Relaxed structures from a DFT study of the (22-47) twin boundary in WC-type TaN

They can include metastable forms and reference structures, such as a clean host or a free molecule. Learned potentials proposed many of the starting structures, and made any amorphous part.

The cleaved cell (70 N and 70 Ta atoms, net moment 1.9 μB), relaxed in r2SCAN:
140
Lattice="5.0862 0 0 -2.5431 11.7864 0 0 0 39.6216" pbc="T T F"
N 3.363 4.746 6.34
Ta 2.756 6.467 7.021
N -1.62 8.431 7.118
Ta -0.758 10.275 7.65
N 1.026 7.083 7.838
Ta 4.169 3.888 7.889
N 1.025 0.524 8.212
Ta 1.78 9.044 8.296
Ta 1.712 2.464 8.595
N 3.526 5.806 8.682
N 0.894 10.967 8.936
Ta -0.67 7.735 9.003
Ta 4.346 1.143 9.265
N 0.866 4.418 9.283
N -1.573 9.717 9.555
Ta 1.781 6.39 9.758
N 3.448 3.181 9.904
Ta -0.753 11.691 10.093
N 0.983 8.415 10.283
Ta -0.755 5.131 10.49
N 0.923 1.876 10.598
Ta 1.78 10.399 10.81
N 3.493 7.14 11.019
Ta 1.771 3.846 11.164
N 3.487 0.605 11.323
Ta -0.745 9.1 11.535
N 0.94 5.838 11.732
Ta 4.315 2.568 11.87
N -1.602 11.099 12.064
Ta 1.797 7.82 12.258
N 3.48 4.558 12.451
Ta 1.783 1.3 12.599
N 0.943 9.81 12.78
Ta -0.754 6.544 12.991
N 0.931 3.283 13.149
Ta 4.33 0.015 13.308
N -1.599 8.521 13.508
Ta 1.787 5.264 13.713
N 3.479 2.005 13.855
Ta -0.759 10.504 14.025
N 0.945 7.24 14.243
Ta -0.756 3.992 14.43
N 0.934 0.718 14.547
Ta 1.788 9.225 14.756
N 3.486 5.967 14.972
Ta 1.78 2.719 15.13
N 0.942 11.212 15.259
Ta -0.758 7.949 15.511
N 0.949 4.675 15.703
Ta 4.319 1.431 15.828
N -1.596 9.899 16.001
Ta 1.801 6.664 16.254
N 3.485 3.403 16.412
Ta 1.791 0.109 16.481
N 0.958 8.638 16.739
N 0.928 2.102 17.046
Ta -0.744 5.416 16.996
Ta 1.782 10.642 17.217
N 3.453 7.382 17.408
N 3.431 0.818 17.646
Ta 1.853 4.104 17.717
Ta -0.743 9.247 18.102
N 0.99 6.024 18.19
N -1.514 11.23 18.314
Ta 4.27 2.757 18.477
N 3.582 4.716 18.815
Ta 1.701 8.02 18.841
Ta 1.68 1.427 18.908
N 0.957 10.037 19.045
N -0.027 1.313 19.986
Ta -0.006 5.519 19.993
N 0.022 7.811 20.011
Ta 2.507 10.769 19.974
Ta 3.348 1.384 21.056
Ta -1.619 8.048 21.135
N 1.487 4.696 21.152
Ta 0.782 2.738 21.498
N 1.52 11.192 21.682
N -1.005 6 21.783
Ta 0.802 9.188 21.899
Ta 3.222 4.069 22.242
N 1.633 0.747 22.303
N 1.632 7.363 22.585
Ta -1.786 10.572 22.74
N 4.141 2.06 22.907
Ta 0.73 5.387 22.976
N -0.951 8.597 23.243
Ta 3.278 0.049 23.485
N 1.584 3.362 23.545
Ta 3.279 6.631 23.717
N 1.603 9.856 23.978
Ta 0.754 1.377 24.123
N -0.962 4.64 24.259
Ta 0.751 7.909 24.48
N -0.945 11.161 24.711
Ta 3.291 2.679 24.82
N 1.593 5.932 25.002
Ta -1.784 9.173 25.225
N 4.145 0.668 25.409
Ta 0.743 3.958 25.522
N -0.951 7.199 25.748
Ta 0.757 10.452 25.955
N 1.596 1.962 26.088
Ta 3.287 5.231 26.257
N 1.603 8.471 26.486
Ta -1.792 11.751 26.647
N 4.139 3.246 26.795
Ta 0.745 6.502 26.994
N -0.941 9.754 27.205
Ta 3.294 1.26 27.344
N 1.59 4.526 27.508
Ta 3.295 7.767 27.758
N 1.605 11.046 27.903
Ta 0.745 2.542 28.045
N -0.965 5.805 28.262
Ta 0.755 9.041 28.467
N 1.601 0.549 28.598
Ta 3.29 3.821 28.775
N 1.603 7.079 29.006
Ta -1.775 10.333 29.168
N 4.128 1.849 29.313
Ta 0.723 5.107 29.492
N -0.94 8.363 29.734
Ta 0.755 11.642 29.841
N 1.572 3.155 30.045
Ta 3.236 6.337 30.35
N 1.6 9.68 30.421
Ta 0.775 1.156 30.545
N -0.921 4.36 30.66
Ta 0.74 7.626 31.034
N -0.876 10.946 31.026
Ta 3.315 2.448 31.317
N 1.475 5.696 31.392
N 4.12 0.509 31.682
Ta -1.747 9.008 31.73
Ta 0.681 3.718 31.931
Ta 0.814 10.207 32.296
N 1.573 1.906 32.467
Ta 0.234 0.541 33.204
N 2.583 10.358 33.281

The cleaved cell (70 N and 70 Ta atoms, net moment 2.9 μB), relaxed in r2SCAN:
140
Lattice="5.0862 0 0 -2.5431 11.7864 0 0 0 39.6216" pbc="T T F"
N 3.359 4.762 6.365
Ta 2.75 6.482 7.048
N -1.627 8.447 7.144
Ta -0.764 10.29 7.676
Ta 4.163 3.902 7.915
N 1.019 7.097 7.864
N 1.018 0.538 8.238
Ta 1.774 9.059 8.322
Ta 1.707 2.478 8.62
N 3.519 5.82 8.709
Ta -0.677 7.749 9.029
N 0.888 10.982 8.963
Ta 4.34 1.157 9.292
N 0.86 4.432 9.309
N -1.58 9.731 9.581
Ta 1.775 6.404 9.784
N 3.442 3.195 9.931
Ta -0.76 11.706 10.119
N 0.977 8.429 10.309
Ta -0.761 5.145 10.517
N 0.917 1.891 10.624
Ta 1.773 10.413 10.836
N 3.487 7.155 11.045
Ta 1.765 3.86 11.19
N 3.481 0.619 11.349
Ta -0.751 9.114 11.561
N 0.934 5.852 11.758
Ta 4.308 2.583 11.896
N -1.609 11.113 12.09
Ta 1.79 7.834 12.284
N 3.473 4.572 12.478
Ta 1.777 1.315 12.626
N 0.936 9.824 12.806
Ta -0.76 6.558 13.017
N 0.924 3.298 13.176
Ta 4.324 0.03 13.334
N -1.605 8.535 13.534
Ta 1.781 5.279 13.739
N 3.473 2.019 13.881
Ta -0.766 10.519 14.051
N 0.938 7.254 14.27
Ta -0.763 4.007 14.457
N 0.927 0.732 14.573
Ta 1.781 9.239 14.782
N 3.479 5.982 14.998
Ta 1.773 2.733 15.156
N 0.935 11.226 15.285
Ta -0.765 7.964 15.538
N 0.942 4.689 15.73
Ta 4.312 1.445 15.854
N -1.603 9.914 16.027
Ta 1.794 6.678 16.28
N 3.478 3.417 16.438
Ta 1.784 0.123 16.507
N 0.951 8.653 16.766
Ta -0.75 5.43 17.023
N 0.921 2.117 17.072
Ta 1.775 10.657 17.243
N 3.445 7.396 17.433
N 3.424 0.832 17.672
Ta 1.846 4.118 17.744
Ta -0.75 9.261 18.13
N 0.983 6.038 18.217
N -1.522 11.245 18.34
Ta 4.263 2.771 18.503
N 3.575 4.731 18.841
Ta 1.673 1.442 18.935
Ta 1.692 8.033 18.868
N 0.95 10.053 19.072
N -0.034 1.329 20.012
Ta -0.014 5.535 20.02
N 0.008 7.827 20.032
Ta 2.501 10.784 20.001
Ta 3.34 1.4 21.082
N 1.478 4.711 21.179
Ta -1.629 8.065 21.161
Ta 0.773 2.753 21.526
N 1.511 11.209 21.708
N -1.014 6.016 21.809
Ta 0.793 9.207 21.924
N 1.624 0.765 22.331
Ta 3.213 4.085 22.269
N 1.621 7.379 22.609
Ta -1.794 10.59 22.765
N 4.132 2.077 22.936
Ta 0.721 5.403 23.002
N -0.962 8.614 23.268
Ta 3.269 0.066 23.511
N 1.575 3.378 23.574
Ta 3.269 6.648 23.742
N 1.594 9.874 24.004
Ta 0.745 1.393 24.152
N -0.972 4.656 24.287
Ta 0.741 7.926 24.504
N -0.954 11.179 24.738
Ta 3.282 2.695 24.848
N 1.582 5.948 25.028
Ta -1.794 9.191 25.249
N 4.135 0.685 25.438
Ta 0.734 3.972 25.549
N -0.962 7.216 25.77
Ta 0.748 10.47 25.98
N 1.588 1.978 26.12
Ta 3.276 5.248 26.282
N 1.592 8.491 26.507
Ta -1.8 11.767 26.676
N 4.129 3.262 26.826
Ta 0.734 6.52 27.018
N -0.948 9.774 27.23
Ta 3.288 1.276 27.374
N 1.579 4.539 27.536
Ta 3.278 7.785 27.774
N 1.594 11.067 27.93
Ta 0.737 2.553 28.081
N -0.977 5.819 28.282
Ta 0.748 9.064 28.494
N 1.596 0.564 28.634
Ta 3.274 3.834 28.803
N 1.586 7.108 29.03
Ta -1.785 10.355 29.191
N 4.135 1.858 29.348
Ta 0.712 5.135 29.5
N -0.947 8.382 29.733
Ta 0.765 11.663 29.876
N 1.541 3.163 30.079
Ta 3.256 6.367 30.369
N 1.581 9.708 30.47
Ta 0.768 1.129 30.605
N -0.933 4.359 30.7
N -0.875 10.936 31.038
Ta 0.687 7.672 31.077
Ta 3.268 2.452 31.334
N 1.468 5.704 31.421
N 4.105 0.483 31.766
Ta -1.73 8.991 31.785
Ta 0.684 3.863 31.933
N -1.051 7.194 32.07
Ta 0.703 10.323 32.324
N 1.63 1.957 32.522
Ta -0.057 1.414 33.256
